Relaxed surfaces of MgGeAl6P8 (Pmn21)

Miller indices refer to the conventional cell with roughly a = 7.8 Å, b = 13.4 Å, c = 6.4 Å. A slab's termination, or an adsorbate's site, needn't be the most stable one. Unless it was free, the lattice is the bulk crystal's, which may come from another functional.

A (110) slab (24 Al, 4 Ge, 4 Mg and 32 P atoms), relaxed in r2SCAN:
64
Lattice="6.3854 0 0 0 15.5282 0 0 0 25.61" pbc="T T F"
P 2.421 1.024 7.044
P 2.664 4.859 6.979
P 2.423 8.805 6.981
P 2.45 12.694 7.046
Mg 0.24 4.906 7.375
Al 0.301 8.838 7.736
Al 0.307 12.682 7.717
Al 0.259 0.989 7.783
Ge 3.097 2.951 8.221
Al 3.083 6.867 8.199
Al 3.066 10.724 8.22
P 5.479 2.901 8.322
P 5.509 6.922 8.35
P 5.51 10.774 8.293
Al 3.072 14.608 8.277
P 5.509 14.581 8.37
P 2.333 2.882 10.446
Al 6.35 2.976 10.543
Ge 6.37 6.892 10.537
P 2.309 6.954 10.458
P 2.347 10.753 10.539
Al 6.346 10.738 10.558
P 2.342 14.598 10.563
Al 6.339 14.611 10.647
Al 3.135 1.018 11.634
Mg 3.132 4.931 11.638
Al 3.138 8.805 11.635
P 5.518 8.783 11.593
P 5.525 1.057 11.701
P 5.661 4.961 11.672
P 5.522 12.649 11.726
Al 3.128 12.67 11.671
P 2.329 1.099 13.884
Al 6.32 1.078 13.939
P 2.468 8.787 13.938
P 2.332 12.691 13.909
Al 6.331 4.944 13.975
P 2.325 4.966 14.017
Mg 6.325 8.817 13.972
Al 6.328 12.731 13.976
Al 3.147 14.666 14.963
P 5.535 14.679 15.047
Al 3.153 3.011 15.052
P 5.54 2.996 15.071
Ge 3.177 6.857 15.073
Al 3.157 10.772 15.067
P 5.502 6.794 15.152
P 5.526 10.866 15.164
P 2.317 14.696 17.24
P 2.317 2.975 17.317
P 2.317 6.827 17.26
P 2.287 10.847 17.288
Al 6.265 14.669 17.333
Al 6.259 3.025 17.39
Al 6.275 6.882 17.411
Ge 6.29 10.798 17.389
Al 3.452 12.759 17.827
Al 3.499 1.067 17.893
Al 3.494 4.911 17.874
Mg 3.433 8.842 18.235
P 5.643 1.055 18.564
P 5.615 4.943 18.629
P 5.857 8.89 18.631
P 5.614 12.724 18.566

A (100) slab (24 Al, 4 Ge, 4 Mg and 32 P atoms), relaxed in r2SCAN:
64
Lattice="6.3854 0 0 0 13.4211 0 0 0 29.962" pbc="T T F"
P 5.591 8.752 7.074
P 2.374 11.247 7.122
Al 3.454 9.278 7.71
Al 0.184 10.712 7.711
P 2.647 1.179 8.913
P 5.623 5.462 9.032
Al 6.266 7.722 9.113
P 2.323 7.785 9.12
P 5.488 12.231 9.092
Ge 3.108 12.343 9.078
Mg 0.211 1.036 9.267
Al 3.462 5.815 9.593
Al 3.157 2.184 10.989
P 2.33 11.156 10.96
P 5.542 2.293 11.137
P 2.339 4.451 11.089
Al 6.317 4.543 11.078
Al 3.144 8.944 11.081
P 5.539 8.945 11.079
Al 6.336 11.196 11.072
Ge 6.37 1.2 13.015
P 2.312 1.255 12.998
P 5.538 5.63 13.042
P 2.341 7.84 13.032
Al 6.332 7.845 13.021
Mg 3.144 12.331 13.019
P 5.67 12.367 13.04
Al 3.15 5.575 13.058
P 5.531 2.28 14.893
Al 3.157 2.241 14.952
P 2.343 4.473 15.008
Al 6.343 4.499 14.953
Al 3.15 8.923 15.01
P 5.536 8.948 14.954
Al 6.35 11.18 15.01
P 2.338 11.141 15.069
P 2.477 1.054 16.922
Mg 6.336 1.09 16.943
Al 3.14 5.576 16.941
P 5.533 5.581 16.93
P 2.346 7.791 16.92
Al 6.343 7.846 16.904
Ge 3.177 12.221 16.947
P 5.505 12.166 16.964
P 2.349 11.128 18.825
Al 3.143 2.226 18.89
P 2.346 4.476 18.883
Al 6.337 4.477 18.881
Al 3.124 8.879 18.884
P 5.531 8.97 18.873
P 5.523 2.265 19.002
Al 6.35 11.237 18.973
Al 0.27 7.606 20.369
Mg 3.404 12.385 20.695
P 5.515 5.636 20.842
Al 3.074 5.699 20.849
Ge 6.301 1.078 20.884
P 2.295 1.191 20.87
P 2.43 7.959 20.93
P 5.84 12.243 21.049
Al 3.377 2.709 22.251
Al 0.261 4.143 22.252
P 5.567 2.174 22.84
P 2.398 4.669 22.888

A (120) slab (36 Al, 6 Ge, 6 Mg and 48 P atoms), relaxed in r2SCAN:
96
Lattice="6.3854 0 0 0 20.5941 0 0 0 28.7239" pbc="T T F"
P 2.632 6.438 6.999
P 2.397 16.943 7.066
Mg 0.21 6.826 7.387
P 5.576 9.073 7.404
P 5.581 19.27 7.542
Al 0.239 17.239 7.774
Al 3.443 8.404 7.905
Al 3.399 18.743 8.053
P 2.409 2.887 8.287
P 2.44 13.336 8.277
Ge 3.115 5.063 8.792
Al 3.078 15.515 8.826
P 5.494 5.109 8.856
Al 0.271 13.467 8.878
Al 0.235 3.111 8.988
P 5.516 15.519 8.953
P 2.315 9.737 9.446
Ge 6.36 9.616 9.487
Al 6.334 19.897 9.678
P 2.35 19.943 9.775
P 5.533 11.761 9.96
Al 3.15 11.899 9.974
Al 3.136 1.579 10.12
P 5.533 1.478 10.207
P 2.345 5.824 10.877
Al 6.348 5.932 10.931
P 2.349 16.276 10.983
Al 6.344 16.317 11.085
Mg 3.13 8.196 11.287
P 5.672 8.201 11.28
P 5.537 18.512 11.433
Al 3.142 18.467 11.497
P 2.486 12.547 12.207
Mg 6.341 12.536 12.233
P 2.347 2.249 12.268
Al 6.344 2.255 12.324
Al 3.145 4.448 12.618
P 5.536 4.481 12.651
Al 3.139 14.807 12.669
P 5.519 14.859 12.741
Al 6.341 8.915 13.462
P 2.33 8.956 13.533
Al 6.344 19.194 13.546
P 2.342 19.233 13.599
Ge 3.154 11.094 13.928
Al 3.146 0.826 13.976
P 5.533 0.796 14.019
P 5.483 11.035 14.012
Al 6.339 5.237 14.748
P 2.341 5.266 14.705
P 2.29 15.622 14.712
Ge 6.347 15.563 14.796
P 5.534 7.424 15.125
Al 3.151 7.463 15.178
P 5.523 17.701 15.191
Al 3.148 17.742 15.262
P 2.327 11.798 15.983
P 2.343 1.582 16.073
Al 6.337 1.615 16.106
Al 6.331 11.85 16.055
Al 3.151 3.808 16.4
P 5.54 3.814 16.456
Mg 3.149 14.121 16.491
P 5.679 14.11 16.517
Al 6.335 8.19 17.227
P 2.344 8.145 17.291
P 2.479 18.456 17.444
Mg 6.322 18.461 17.437
Al 3.151 10.34 17.639
P 5.541 10.381 17.741
Al 3.156 0.131 17.793
P 5.538 0.239 17.847
P 2.34 4.585 18.517
Al 6.328 4.484 18.604
Al 6.343 14.758 18.75
P 2.34 14.896 18.764
P 5.542 6.714 18.949
Al 3.141 6.76 19.046
Ge 3.167 17.041 19.237
P 5.508 16.92 19.278
Al 3.427 2.952 19.736
P 2.323 11.138 19.771
Al 3.464 13.19 19.846
P 2.301 0.954 19.868
Ge 6.308 1 19.932
Al 6.271 11.142 19.898
P 5.601 3.176 20.437
P 5.633 13.321 20.447
Al 0.207 7.914 20.671
Al 0.25 18.253 20.819
Al 3.432 9.418 20.95
P 2.388 7.387 21.182
P 2.383 17.584 21.32
Mg 3.403 19.831 21.337
P 5.589 9.714 21.658
P 5.825 20.219 21.725
